Relaxed structures from a DFT study of Nb on Rh's site at the 1/2⟨110⟩ 60° dislocation in Rh (Fm-3m)

They can include metastable forms and reference structures, such as a clean host or a free molecule. Learned potentials proposed many of the starting structures, and made any amorphous part.

The defect in the dipole's cell (NbRh629), relaxed in PBEsol with the first 429 atoms held:
630
Lattice="40.6923 0 -0.6684 1.2043 26.2167 0.6924 0 0 8.0214" pbc="T T T"
Rh 19.523 1.009 -0.283
Rh 21.156 3.115 -0.21
Rh 19.806 7.525 -0.113
Rh 23.121 18.385 0.141
Rh 27.5 18.365 0.097
Rh 2.021 7.829 0.24
Rh 25.531 20.588 0.215
Rh 30.449 20.615 0.274
Rh 27.092 22.721 0.34
Rh 22.22 22.829 0.285
Rh 23.88 24.935 0.37
Rh 31.973 22.773 0.484
Rh 35.343 20.712 0.672
Rh 36.815 22.917 0.705
Rh 2.701 1.299 0.774
Rh 40.088 20.876 0.786
Rh 41.566 23.092 0.764
Rh 7.524 1.367 0.937
Rh 4.237 3.482 0.891
Rh 40.325 14.306 0.942
Rh 38.699 18.637 0.91
Rh 17.13 1.117 1.041
Rh 12.33 1.321 1.006
Rh 9.119 3.534 1.036
Rh 37.264 16.377 1.008
Rh 21.91 0.917 1.071
Rh 18.78 3.206 1.115
Rh 13.991 3.427 1.091
Rh 5.761 5.64 1.101
Rh 34.191 18.426 1.138
Rh 20.435 5.313 1.179
Rh 15.682 5.508 1.171
Rh 10.679 5.668 1.161
Rh 17.535 7.624 1.223
Rh 13.092 7.872 1.235
Rh 8.712 7.89 1.279
Rh 19.139 9.757 1.275
Rh 14.644 9.988 1.295
Rh 10.167 10.113 1.344
Rh 20.701 11.896 1.32
Rh 16.198 12.118 1.341
Rh 4.257 7.856 1.431
Rh 5.706 10.07 1.444
Rh 7.198 12.293 1.428
Rh 11.697 12.292 1.371
Rh 22.263 14.033 1.359
Rh 17.765 14.255 1.383
Rh 13.247 14.443 1.402
Rh 8.709 14.504 1.432
Rh 23.808 16.174 1.398
Rh 19.325 16.389 1.43
Rh 14.805 16.59 1.442
Rh 29.72 18.397 1.384
Rh 2.382 25.305 1.436
Rh 2.685 12.212 1.54
Rh 4.172 14.444 1.496
Rh 1.112 16.556 1.548
Rh 5.676 16.668 1.478
Rh 10.244 16.691 1.451
Rh 25.307 18.332 1.461
Rh 20.916 18.511 1.486
Rh 16.405 18.732 1.489
Rh 2.59 18.792 1.498
Rh 7.199 18.879 1.478
Rh 11.812 18.861 1.483
Rh 22.987 20.644 1.546
Rh 18.137 20.854 1.539
Rh 4.077 21.012 1.474
Rh 13.427 21.012 1.526
Rh 8.749 21.069 1.501
Rh 5.6 23.218 1.488
Rh 7.151 25.407 1.544
Rh 1.209 9.975 1.613
Rh 28.017 20.592 1.568
Rh 24.642 22.739 1.644
Rh 19.818 22.943 1.608
Rh 15.054 23.141 1.586
Rh 10.326 23.24 1.551
Rh 11.919 25.398 1.622
Rh 32.883 20.661 1.745
Rh 29.538 22.744 1.726
Rh 26.279 24.889 1.735
Rh 21.478 25.03 1.687
Rh 16.687 25.248 1.658
Rh 34.413 22.821 1.972
Rh 0.304 1.219 2.051
Rh 1.797 3.434 2.077
Rh 37.731 20.793 2.1
Rh 39.194 23.009 2.075
Rh 40.692 25.222 2.07
Rh 5.11 1.342 2.204
Rh 40.986 18.722 2.196
Rh 9.931 1.367 2.315
Rh 6.673 3.512 2.323
Rh 3.327 5.594 2.303
Rh 41.111 12.137 2.288
Rh 39.531 16.474 2.272
Rh 36.434 18.532 2.334
Rh 19.523 1.009 2.391
Rh 14.732 1.227 2.363
Rh 16.392 3.313 2.441
Rh 11.568 3.517 2.406
Rh 21.156 3.115 2.464
Rh 18.073 5.403 2.511
Rh 13.223 5.612 2.504
Rh 8.193 5.663 2.482
Rh 19.806 7.525 2.561
Rh 15.296 7.746 2.563
Rh 10.905 7.923 2.589
Rh 16.886 9.868 2.619
Rh 31.955 18.4 2.62
Rh 6.492 7.859 2.666
Rh 7.936 10.096 2.723
Rh 12.404 10.082 2.652
Rh 18.446 12.002 2.666
Rh 13.949 12.223 2.691
Rh 9.446 12.31 2.731
Rh 20.013 14.139 2.709
Rh 15.511 14.36 2.73
Rh 4.946 12.263 2.812
Rh 6.442 14.485 2.795
Rh 10.978 14.492 2.751
Rh 21.568 16.268 2.755
Rh 17.072 16.499 2.775
Rh 3.393 16.621 2.843
Rh 7.96 16.694 2.798
Rh 12.528 16.655 2.783
Rh 23.121 18.385 2.815
Rh 27.5 18.365 2.771
Rh 18.676 18.633 2.826
Rh 4.893 18.845 2.82
Rh 14.114 18.809 2.823
Rh 9.506 18.885 2.816
Rh 1.739 20.95 2.801
Rh 6.413 21.054 2.822
Rh 3.238 23.165 2.794
Rh 4.764 25.371 2.82
Rh 2.021 7.829 2.913
Rh 3.464 10.04 2.855
Rh 1.901 14.385 2.884
Rh 25.531 20.588 2.889
Rh 30.449 20.615 2.948
Rh 20.527 20.749 2.879
Rh 15.775 20.943 2.871
Rh 11.086 21.055 2.852
Rh 17.43 23.051 2.935
Rh 7.963 23.243 2.859
Rh 12.687 23.206 2.908
Rh 9.538 25.418 2.928
Rh 27.092 22.721 3.014
Rh 22.22 22.829 2.959
Rh 23.88 24.935 3.044
Rh 19.08 25.14 3.009
Rh 14.3 25.339 2.979
Rh 31.973 22.773 3.157
Rh 35.343 20.712 3.346
Rh 2.701 1.299 3.447
Rh 36.815 22.917 3.379
Rh 41.566 23.092 3.438
Rh 40.088 20.876 3.459
Rh 7.524 1.367 3.611
Rh 4.237 3.482 3.565
Rh 40.325 14.306 3.616
Rh 38.699 18.637 3.584
Rh 21.91 0.917 3.744
Rh 17.13 1.117 3.714
Rh 12.33 1.321 3.679
Rh 9.119 3.534 3.71
Rh 37.264 16.377 3.682
Rh 18.78 3.206 3.788
Rh 13.991 3.427 3.765
Rh 15.682 5.508 3.845
Rh 5.761 5.64 3.775
Rh 10.679 5.668 3.835
Rh 34.191 18.426 3.811
Rh 20.435 5.313 3.852
Rh 17.535 7.624 3.897
Rh 13.092 7.872 3.909
Rh 19.139 9.757 3.949
Rh 8.712 7.89 3.953
Rh 14.644 9.988 3.969
Rh 10.167 10.113 4.018
Rh 20.7 11.896 3.994
Rh 16.198 12.118 4.015
Rh 11.697 12.292 4.044
Rh 22.263 14.033 4.033
Rh 4.257 7.856 4.105
Rh 5.706 10.07 4.117
Rh 7.198 12.293 4.102
Rh 17.765 14.255 4.057
Rh 13.247 14.443 4.076
Rh 8.709 14.504 4.106
Rh 23.808 16.174 4.072
Rh 19.325 16.389 4.104
Rh 14.805 16.59 4.116
Rh 10.244 16.691 4.125
Rh 25.307 18.332 4.135
Rh 29.72 18.397 4.058
Rh 4.077 21.012 4.148
Rh 2.382 25.305 4.11
Rh 2.685 12.212 4.213
Rh 4.172 14.444 4.17
Rh 1.112 16.556 4.222
Rh 5.676 16.668 4.152
Rh 20.916 18.511 4.16
Rh 16.405 18.732 4.162
Rh 2.59 18.792 4.172
Rh 7.199 18.879 4.152
Rh 11.812 18.861 4.156
Rh 22.987 20.644 4.22
Rh 28.017 20.592 4.242
Rh 18.137 20.854 4.213
Rh 13.427 21.012 4.2
Rh 8.749 21.069 4.175
Rh 5.6 23.218 4.161
Rh 10.326 23.24 4.225
Rh 7.151 25.407 4.217
Rh 1.209 9.975 4.286
Rh 24.642 22.739 4.318
Rh 19.818 22.943 4.282
Rh 15.054 23.141 4.26
Rh 16.687 25.248 4.332
Rh 11.919 25.398 4.295
Rh 32.883 20.661 4.419
Rh 29.538 22.744 4.4
Rh 26.279 24.889 4.408
Rh 21.478 25.03 4.36
Rh 34.413 22.821 4.646
Rh 0.304 1.219 4.725
Rh 39.194 23.009 4.749
Rh 40.692 25.222 4.744
Rh 1.797 3.434 4.751
Rh 37.731 20.793 4.774
Rh 5.11 1.342 4.877
Rh 39.531 16.474 4.946
Rh 40.986 18.722 4.87
Rh 14.732 1.227 5.036
Rh 9.931 1.367 4.989
Rh 6.672 3.512 4.996
Rh 3.327 5.594 4.977
Rh 41.111 12.137 4.962
Rh 36.434 18.532 5.008
Rh 19.523 1.009 5.065
Rh 21.156 3.115 5.138
Rh 16.392 3.313 5.115
Rh 11.568 3.517 5.079
Rh 18.073 5.403 5.184
Rh 13.223 5.612 5.177
Rh 8.193 5.663 5.156
Rh 19.806 7.525 5.234
Rh 15.296 7.746 5.237
Rh 6.492 7.859 5.34
Rh 10.905 7.923 5.263
Rh 16.886 9.868 5.293
Rh 12.404 10.082 5.325
Rh 18.446 12.002 5.34
Rh 31.955 18.4 5.294
Rh 7.936 10.096 5.397
Rh 13.949 12.223 5.365
Rh 9.446 12.31 5.404
Rh 20.013 14.139 5.382
Rh 15.511 14.36 5.403
Rh 10.978 14.492 5.425
Rh 21.568 16.268 5.429
Rh 17.072 16.499 5.448
Rh 27.5 18.365 5.445
Rh 3.464 10.04 5.529
Rh 4.946 12.263 5.486
Rh 6.442 14.485 5.469
Rh 3.393 16.621 5.517
Rh 7.96 16.694 5.472
Rh 12.528 16.655 5.456
Rh 23.121 18.385 5.488
Rh 18.676 18.633 5.5
Rh 4.893 18.845 5.494
Rh 14.114 18.809 5.497
Rh 9.506 18.885 5.49
Rh 1.739 20.95 5.475
Rh 15.775 20.943 5.544
Rh 6.413 21.054 5.496
Rh 11.086 21.055 5.526
Rh 3.238 23.165 5.468
Rh 7.963 23.243 5.533
Rh 4.764 25.371 5.494
Rh 2.021 7.829 5.587
Rh 1.901 14.385 5.557
Rh 25.531 20.588 5.563
Rh 30.449 20.615 5.622
Rh 20.527 20.749 5.552
Rh 22.22 22.829 5.633
Rh 17.43 23.051 5.608
Rh 12.687 23.206 5.582
Rh 9.538 25.418 5.602
Rh 27.091 22.721 5.688
Rh 23.88 24.935 5.718
Rh 19.08 25.14 5.682
Rh 14.3 25.339 5.653
Rh 31.973 22.773 5.831
Rh 35.343 20.712 6.02
Rh 2.701 1.299 6.121
Rh 40.088 20.876 6.133
Rh 36.815 22.917 6.052
Rh 41.566 23.092 6.112
Rh 4.237 3.482 6.239
Rh 7.524 1.367 6.284
Rh 40.325 14.306 6.29
Rh 38.699 18.637 6.258
Rh 21.91 0.917 6.418
Rh 17.13 1.117 6.388
Rh 12.33 1.321 6.353
Rh 13.991 3.427 6.438
Rh 9.119 3.534 6.383
Rh 5.761 5.64 6.449
Rh 37.264 16.377 6.356
Rh 18.78 3.206 6.462
Rh 20.435 5.313 6.526
Rh 15.682 5.508 6.518
Rh 10.679 5.668 6.509
Rh 34.191 18.426 6.485
Rh 17.535 7.624 6.571
Rh 8.712 7.89 6.627
Rh 13.092 7.872 6.583
Rh 19.139 9.757 6.622
Rh 14.644 9.988 6.643
Rh 10.167 10.113 6.691
Rh 20.701 11.896 6.667
Rh 16.198 12.118 6.689
Rh 11.697 12.292 6.718
Rh 22.263 14.033 6.706
Rh 17.765 14.255 6.731
Rh 23.808 16.174 6.746
Rh 29.72 18.397 6.731
Rh 4.257 7.856 6.778
Rh 5.706 10.071 6.791
Rh 7.198 12.293 6.775
Rh 4.172 14.444 6.843
Rh 13.247 14.443 6.75
Rh 8.709 14.504 6.78
Rh 19.325 16.389 6.778
Rh 14.805 16.59 6.79
Rh 5.676 16.668 6.826
Rh 10.244 16.691 6.799
Rh 25.307 18.332 6.808
Rh 20.916 18.511 6.834
Rh 16.405 18.732 6.836
Rh 2.59 18.792 6.846
Rh 7.199 18.879 6.826
Rh 11.812 18.861 6.83
Rh 4.077 21.012 6.821
Rh 8.749 21.069 6.848
Rh 5.6 23.218 6.835
Rh 2.382 25.305 6.784
Rh 2.685 12.212 6.887
Rh 1.112 16.556 6.895
Rh 22.987 20.644 6.893
Rh 28.017 20.592 6.915
Rh 18.137 20.854 6.886
Rh 13.427 21.012 6.874
Rh 15.054 23.141 6.934
Rh 10.326 23.24 6.898
Rh 7.151 25.407 6.891
Rh 1.209 9.975 6.96
Rh 24.642 22.739 6.991
Rh 19.818 22.943 6.956
Rh 21.478 25.03 7.035
Rh 16.687 25.248 7.006
Rh 11.919 25.398 6.969
Rh 32.883 20.661 7.092
Rh 29.538 22.743 7.074
Rh 26.279 24.889 7.082
Rh 34.413 22.821 7.319
Rh 0.304 1.219 7.398
Rh 1.797 3.434 7.424
Rh 37.731 20.793 7.447
Rh 39.194 23.009 7.422
Rh 40.692 25.222 7.417
Rh 40.986 18.722 7.544
Rh 5.11 1.342 7.551
Rh 41.111 12.137 7.635
Rh 39.531 16.474 7.62
Rh 14.732 1.227 7.71
Rh 9.931 1.367 7.662
Rh 6.672 3.512 7.67
Rh 3.327 5.594 7.651
Rh 36.434 18.532 7.681
Rh 16.392 3.313 7.788
Rh 11.568 3.517 7.753
Rh 8.193 5.663 7.829
Rh 18.073 5.403 7.858
Rh 13.223 5.612 7.851
Rh 15.296 7.746 7.911
Rh 10.905 7.924 7.936
Rh 6.492 7.859 8.014
Rh 16.886 9.868 7.967
Rh 12.404 10.082 7.999
Rh 18.446 12.002 8.014
Rh 13.949 12.223 8.038
Rh 31.955 18.4 7.967
Rh 7.936 10.096 8.07
Rh 9.446 12.31 8.078
Rh 20.013 14.139 8.057
Rh 15.511 14.36 8.078
Rh 6.442 14.485 8.143
Rh 10.978 14.492 8.1
Rh 21.568 16.268 8.102
Rh 17.072 16.499 8.123
Rh 7.96 16.694 8.146
Rh 12.528 16.655 8.131
Rh 1.739 20.95 8.149
Rh 3.238 23.165 8.142
Rh 3.464 10.04 8.202
Rh 4.946 12.263 8.16
Rh 1.901 14.385 8.232
Rh 3.393 16.621 8.191
Rh 18.676 18.633 8.174
Rh 4.893 18.845 8.168
Rh 14.114 18.809 8.171
Rh 9.506 18.885 8.164
Rh 20.527 20.749 8.227
Rh 15.775 20.943 8.219
Rh 6.413 21.054 8.171
Rh 11.086 21.055 8.2
Rh 7.963 23.243 8.207
Rh 4.764 25.371 8.168
Rh 17.43 23.051 8.283
Rh 12.687 23.206 8.256
Rh 14.3 25.339 8.327
Rh 9.538 25.418 8.276
Rh 19.08 25.14 8.357
Rh 39.641 9.879 -0.3
Rh 29.059 0.845 -0.17
Rh 24.288 0.857 -0.247
Rh 25.88 3.014 -0.177
Rh 22.781 5.243 -0.15
Rh 38.211 7.617 -0.2
Rh 35.101 9.699 -0.172
Rh 36.582 11.95 -0.235
Rh 33.526 14.047 -0.164
Rh 33.831 0.943 -0.058
Rh 30.61 3.033 -0.111
Rh 35.336 3.162 -0.057
Rh 27.459 5.186 -0.125
Rh 32.137 5.234 -0.098
Rh 36.816 5.38 -0.079
Rh 24.392 7.395 -0.105
Rh 29.003 7.377 -0.101
Rh 33.629 7.462 -0.121
Rh 25.966 9.563 -0.075
Rh 30.53 9.595 -0.102
Rh 21.405 9.667 -0.066
Rh 27.503 11.751 -0.056
Rh 32.038 11.812 -0.118
Rh 38.602 1.123 0.007
Rh 40.09 3.337 0.003
Rh 22.963 11.813 -0.026
Rh 24.513 13.965 0.006
Rh 29.012 13.968 -0.049
Rh 26.045 16.143 0.033
Rh 28.684 24.887 0.438
Rh 33.509 24.953 0.602
Rh 0.868 5.543 0.703
Rh 38.303 25.13 0.701
Rh 40.472 7.723 1.048
Rh 38.846 12.044 1.03
Rh 26.669 0.835 1.121
Rh 23.522 3.049 1.141
Rh 37.374 9.78 1.109
Rh 35.794 14.119 1.095
Rh 31.446 0.884 1.229
Rh 28.225 2.989 1.188
Rh 25.125 5.201 1.197
Rh 29.794 5.195 1.228
Rh 34.472 5.305 1.248
Rh 22.094 7.447 1.226
Rh 26.699 7.37 1.234
Nb 31.316 7.405 1.231
Rh 35.923 7.534 1.185
Rh 32.821 9.638 1.207
Rh 34.323 11.894 1.164
Rh 31.266 13.99 1.238
Rh 32.747 16.216 1.196
Rh 36.213 1.032 1.311
Rh 32.973 3.085 1.256
Rh 37.71 3.246 1.306
Rh 39.175 5.461 1.281
Rh 23.682 9.602 1.267
Rh 28.25 9.561 1.252
Rh 25.233 11.764 1.299
Rh 29.768 11.775 1.256
Rh 26.764 13.946 1.32
Rh 28.275 16.162 1.327
Rh 31.099 24.912 1.845
Rh 35.907 25.033 1.999
Rh 24.288 0.857 2.428
Rh 39.641 9.879 2.373
Rh 36.583 11.949 2.441
Rh 38.06 14.213 2.351
Rh 35.003 16.281 2.438
Rh 29.059 0.845 2.506
Rh 25.88 3.014 2.499
Rh 22.782 5.243 2.523
Rh 27.458 5.186 2.549
Rh 38.21 7.618 2.47
Rh 35.102 9.701 2.501
Rh 33.526 14.046 2.512
Rh 33.831 0.943 2.611
Rh 30.61 3.033 2.562
Rh 35.336 3.162 2.616
Rh 32.137 5.234 2.576
Rh 36.816 5.379 2.594
Rh 24.392 7.395 2.565
Rh 29.002 7.377 2.573
Rh 33.629 7.463 2.552
Rh 25.966 9.563 2.598
Rh 30.531 9.593 2.57
Rh 21.405 9.667 2.607
Rh 22.963 11.814 2.647
Rh 27.503 11.751 2.618
Rh 32.038 11.813 2.555
Rh 29.013 13.968 2.621
Rh 30.506 16.186 2.607
Rh 38.602 1.123 2.68
Rh 40.09 3.337 2.676
Rh 24.513 13.965 2.68
Rh 26.045 16.143 2.706
Rh 28.685 24.887 3.112
Rh 33.508 24.953 3.275
Rh 0.868 5.543 3.376
Rh 38.302 25.13 3.375
Rh 40.471 7.723 3.724
Rh 38.847 12.045 3.705
Rh 26.672 0.837 3.795
Rh 23.521 3.049 3.815
Rh 37.377 9.783 3.783
Rh 34.31 11.869 3.838
Rh 35.793 14.117 3.769
Rh 31.445 0.88 3.902
Rh 28.248 3.013 3.862
Rh 32.985 3.066 3.942
Rh 25.119 5.199 3.871
Rh 29.801 5.205 3.901
Rh 34.472 5.304 3.925
Rh 22.096 7.448 3.901
Rh 26.678 7.372 3.919
Rh 31.318 7.41 3.883
Rh 35.943 7.532 3.869
Rh 23.681 9.602 3.94
Rh 28.249 9.562 3.93
Rh 32.815 9.63 3.88
Rh 29.761 11.796 3.941
Rh 31.267 13.997 3.912
Rh 32.747 16.217 3.869
Rh 36.215 1.031 3.984
Rh 37.711 3.245 3.978
Rh 39.176 5.46 3.954
Rh 25.231 11.765 3.971
Rh 26.763 13.947 3.993
Rh 28.275 16.16 4.002
Rh 31.099 24.911 4.519
Rh 35.906 25.034 4.674
Rh 39.643 9.88 5.047
Rh 38.059 14.212 5.025
Rh 24.29 0.858 5.101
Rh 38.211 7.617 5.146
Rh 36.579 11.949 5.114
Rh 35.003 16.28 5.112
Rh 29.059 0.848 5.179
Rh 25.884 3.015 5.172
Rh 30.614 3.039 5.236
Rh 22.779 5.242 5.197
Rh 27.462 5.19 5.222
Rh 32.137 5.241 5.25
Rh 24.392 7.395 5.241
Rh 29.009 7.38 5.246
Rh 33.623 7.46 5.227
Rh 30.531 9.589 5.245
Rh 35.098 9.695 5.175
Rh 32.036 11.809 5.228
Rh 33.527 14.043 5.184
Rh 33.831 0.944 5.288
Rh 35.344 3.16 5.291
Rh 36.822 5.374 5.269
Rh 25.962 9.569 5.272
Rh 21.405 9.668 5.281
Rh 22.963 11.814 5.321
Rh 27.496 11.753 5.292
Rh 29.012 13.969 5.297
Rh 30.506 16.189 5.281
Rh 38.602 1.123 5.354
Rh 40.09 3.337 5.35
Rh 24.513 13.965 5.353
Rh 26.044 16.143 5.38
Rh 28.685 24.888 5.786
Rh 33.509 24.952 5.95
Rh 38.304 25.13 6.049
Rh 0.87 5.543 6.05
Rh 40.471 7.723 6.395
Rh 38.846 12.044 6.378
Rh 35.793 14.118 6.442
Rh 26.672 0.837 6.468
Rh 23.521 3.049 6.489
Rh 28.248 3.013 6.539
Rh 25.119 5.199 6.545
Rh 35.943 7.533 6.52
Rh 37.377 9.783 6.456
Rh 34.309 11.869 6.515
Rh 32.748 16.217 6.543
Rh 31.445 0.88 6.576
Rh 32.984 3.066 6.593
Rh 29.801 5.205 6.576
Rh 34.473 5.304 6.592
Rh 39.177 5.46 6.63
Rh 22.096 7.447 6.573
Rh 26.678 7.371 6.571
Rh 31.317 7.41 6.599
Rh 23.68 9.602 6.616
Rh 28.249 9.562 6.595
Rh 32.815 9.629 6.555
Rh 25.231 11.765 6.648
Rh 29.762 11.797 6.594
Rh 31.267 13.997 6.585
Rh 36.215 1.031 6.66
Rh 37.711 3.245 6.654
Rh 26.763 13.947 6.668
Rh 28.275 16.16 6.674
Rh 31.098 24.911 7.193
Rh 35.906 25.034 7.345
Rh 38.06 14.213 7.698
Rh 35.003 16.281 7.785
Rh 30.506 16.186 7.955

The defect in the perfect supercell (NbRh242), relaxed in PBEsol with the first 39 atoms held:
243
Lattice="20.8401 0 1.3369 11.5778 19.6482 1.3369 0 0 8.0214" pbc="T T T"
Rh 6.947 6.549 1.337
Rh 8.49 8.733 1.337
Rh 7.719 4.366 2.674
Rh 9.262 6.549 2.674
Rh 6.175 8.733 2.674
Rh 10.806 8.733 2.674
Rh 24.699 8.733 2.674
Rh 16.981 10.916 2.674
Rh 21.612 10.916 2.674
Rh 18.525 13.099 2.674
Rh 20.068 15.282 2.674
Rh 6.947 6.549 4.011
Rh 8.49 8.733 4.011
Rh 19.296 10.916 4.011
Rh 20.84 13.099 4.011
Rh 7.719 4.366 5.348
Rh 9.262 6.549 5.348
Rh 6.175 8.733 5.348
Rh 10.806 8.733 5.348
Rh 24.699 8.733 5.348
Rh 16.981 10.916 5.348
Rh 21.612 10.916 5.348
Rh 18.525 13.099 5.348
Rh 20.068 15.282 5.348
Rh 6.947 6.549 6.685
Rh 8.49 8.733 6.685
Rh 19.296 10.916 6.685
Rh 20.84 13.099 6.685
Rh 7.719 4.366 8.021
Rh 9.262 6.549 8.021
Rh 6.175 8.733 8.021
Rh 10.806 8.733 8.021
Rh 24.699 8.733 8.021
Rh 16.981 10.916 8.021
Rh 21.612 10.916 8.021
Rh 18.525 13.099 8.021
Rh 20.068 15.282 8.021
Rh 19.296 10.916 9.358
Rh 20.84 13.099 9.358
Rh 2.341 0 1.347
Rh 6.946 0 1.338
Rh 11.572 -0.001 1.335
Rh 16.199 0.001 1.337
Rh 3.864 2.186 1.336
Rh 8.491 2.183 1.336
Rh 13.122 2.182 1.337
Rh 17.748 2.192 1.338
Rh 5.405 4.368 1.337
Rh 10.034 4.367 1.337
Rh 14.666 4.366 1.337
Rh 11.577 6.55 1.337
Rh 16.207 6.555 1.335
Rh 13.122 8.732 1.336
Rh 10.034 10.914 1.337
Rh 14.665 10.917 1.336
Rh 11.58 13.093 1.335
Rh 13.121 15.282 1.337
Rh 0.003 -0.002 2.674
Rh 4.637 0 2.674
Rh 9.261 -0.001 2.675
Rh 13.866 0.001 2.685
Rh 18.525 0.001 2.652
Rh 1.544 2.18 2.673
Rh 6.179 2.185 2.673
Rh 10.803 2.185 2.673
Rh 15.436 2.183 2.678
Rh 20.066 2.18 2.672
Rh 3.088 4.367 2.674
Rh 12.348 4.368 2.673
Rh 16.971 4.391 2.685
Rh 21.611 4.365 2.672
Rh 4.632 6.55 2.674
Rh 13.891 6.552 2.673
Rh 18.525 6.554 2.673
Rh 23.156 6.55 2.674
Rh 15.437 8.734 2.675
Rh 20.069 8.735 2.674
Rh 7.718 10.914 2.674
Rh 12.35 10.915 2.675
Rh 26.242 10.914 2.674
Rh 9.261 13.094 2.674
Rh 13.896 13.097 2.673
Rh 23.154 13.098 2.675
Rh 27.787 13.095 2.676
Rh 10.815 15.258 2.685
Rh 15.439 15.281 2.673
Rh 24.695 15.281 2.675
Rh 29.33 15.28 2.674
Rh 12.35 17.465 2.678
Rh 16.983 17.464 2.673
Rh 21.61 17.464 2.674
Rh 26.24 17.465 2.674
Rh 30.877 17.457 2.674
Rh 2.343 0 3.999
Rh 6.948 0.001 4.01
Rh 11.572 0 4.01
Rh 16.206 0.003 4.01
Rh 3.864 2.187 4.01
Rh 8.491 2.184 4.011
Rh 13.117 2.189 4.01
Rh 17.749 2.185 4.011
Rh 5.405 4.367 4.011
Rh 10.034 4.368 4.011
Rh 14.659 4.369 4.011
Rh 19.294 4.365 4.01
Rh 11.577 6.551 4.011
Rh 16.207 6.556 4.011
Rh 20.84 6.55 4.01
Rh 13.12 8.734 4.011
Rh 17.753 8.737 4.011
Rh 22.384 8.733 4.011
Rh 10.034 10.912 4.011
Rh 14.666 10.915 4.011
Rh 23.927 10.916 4.011
Rh 11.58 13.094 4.011
Rh 16.21 13.098 4.011
Rh 25.471 13.098 4.012
Rh 13.128 15.279 4.011
Rh 17.753 15.281 4.011
Rh 22.382 15.281 4.011
Rh 27.016 15.283 4.009
Rh 14.67 17.46 4.011
Rh 19.296 17.464 4.011
Rh 23.924 17.462 4.011
Rh 28.561 17.47 4.011
Rh 0.01 -0.001 5.348
Rh 4.637 0.001 5.349
Rh 9.263 0 5.347
Rh 13.868 0.001 5.337
Rh 1.547 2.184 5.347
Rh 6.177 2.184 5.348
Rh 10.804 2.185 5.348
Rh 15.437 2.184 5.344
Rh 20.066 2.179 5.347
Rh 3.091 4.368 5.346
Rh 12.348 4.368 5.349
Rh 16.972 4.391 5.336
Rh 21.611 4.366 5.349
Rh 4.633 6.551 5.347
Rh 13.891 6.552 5.349
Rh 18.526 6.555 5.348
Rh 23.156 6.551 5.347
Rh 15.437 8.733 5.346
Rh 20.069 8.735 5.347
Rh 7.718 10.914 5.348
Rh 12.35 10.915 5.347
Rh 26.243 10.915 5.348
Rh 9.262 13.095 5.348
Rh 13.896 13.097 5.349
Rh 23.155 13.099 5.348
Rh 27.787 13.099 5.348
Rh 10.816 15.258 5.337
Rh 15.439 15.281 5.349
Rh 24.699 15.282 5.348
Rh 29.333 15.284 5.348
Rh 12.351 17.466 5.344
Rh 16.984 17.464 5.349
Rh 21.608 17.463 5.348
Rh 26.243 17.469 5.348
Rh 30.878 17.464 5.348
Rh 18.524 0 5.369
Rh 2.321 0.001 6.684
Rh 6.947 0 6.685
Rh 11.573 0 6.687
Rh 16.2 0.001 6.685
Rh 3.859 2.184 6.684
Rh 8.49 2.182 6.684
Rh 13.123 2.182 6.684
Rh 17.75 2.192 6.684
Rh 5.404 4.367 6.684
Rh 10.033 4.367 6.685
Rh 14.666 4.367 6.685
Rh 19.297 4.369 6.685
Rh 11.577 6.55 6.685
Rh 16.207 6.556 6.686
Rh 20.84 6.554 6.683
Rh 13.122 8.731 6.685
Rh 17.753 8.735 6.685
Rh 22.385 8.735 6.684
Rh 10.034 10.914 6.685
Rh 14.665 10.917 6.685
Rh 23.928 10.916 6.685
Rh 11.58 13.094 6.687
Rh 16.21 13.099 6.685
Rh 25.471 13.099 6.684
Rh 13.121 15.282 6.684
Rh 17.753 15.282 6.685
Rh 22.382 15.281 6.684
Rh 27.016 15.284 6.686
Rh 14.665 17.466 6.685
Rh 19.296 17.466 6.685
Rh 23.923 17.463 6.685
Rh 28.561 17.469 6.686
Rh 0.009 0 8.021
Rh 4.636 0 8.02
Rh 9.262 0 8.021
Rh 13.888 -0.001 8.022
Nb 18.524 0 8.021
Rh 1.547 2.185 8.021
Rh 6.176 2.184 8.021
Rh 10.805 2.184 8.021
Rh 15.437 2.183 8.021
Rh 20.072 2.188 8.02
Rh 3.091 4.368 8.023
Rh 12.349 4.366 8.021
Rh 16.98 4.372 8.021
Rh 21.629 4.39 8.021
Rh 13.893 6.549 8.021
Rh 18.525 6.55 8.021
Rh 4.633 6.551 8.022
Rh 23.157 6.552 8.021
Rh 15.437 8.735 8.021
Rh 20.069 8.734 8.021
Rh 7.718 10.915 8.022
Rh 12.35 10.914 8.021
Rh 26.244 10.916 8.021
Rh 9.262 13.1 8.022
Rh 13.894 13.1 8.022
Rh 23.154 13.098 8.021
Rh 27.788 13.096 8.021
Rh 10.806 15.277 8.022
Rh 15.438 15.282 8.022
Rh 24.696 15.281 8.02
Rh 29.331 15.279 8.022
Rh 12.35 17.465 8.022
Rh 16.982 17.464 8.022
Rh 21.61 17.464 8.022
Rh 26.24 17.464 8.022
Rh 30.879 17.457 8.021
Rh 19.296 4.37 9.358
Rh 20.839 6.553 9.359
Rh 17.753 8.735 9.358
Rh 22.383 8.734 9.359
Rh 23.929 10.918 9.358
Rh 16.21 13.099 9.358
Rh 25.47 13.097 9.359
Rh 17.754 15.282 9.358
Rh 22.383 15.281 9.358
Rh 26.999 15.259 9.359
Rh 14.664 17.466 9.359
Rh 19.297 17.466 9.359
Rh 23.928 17.465 9.359
Rh 28.555 17.461 9.36
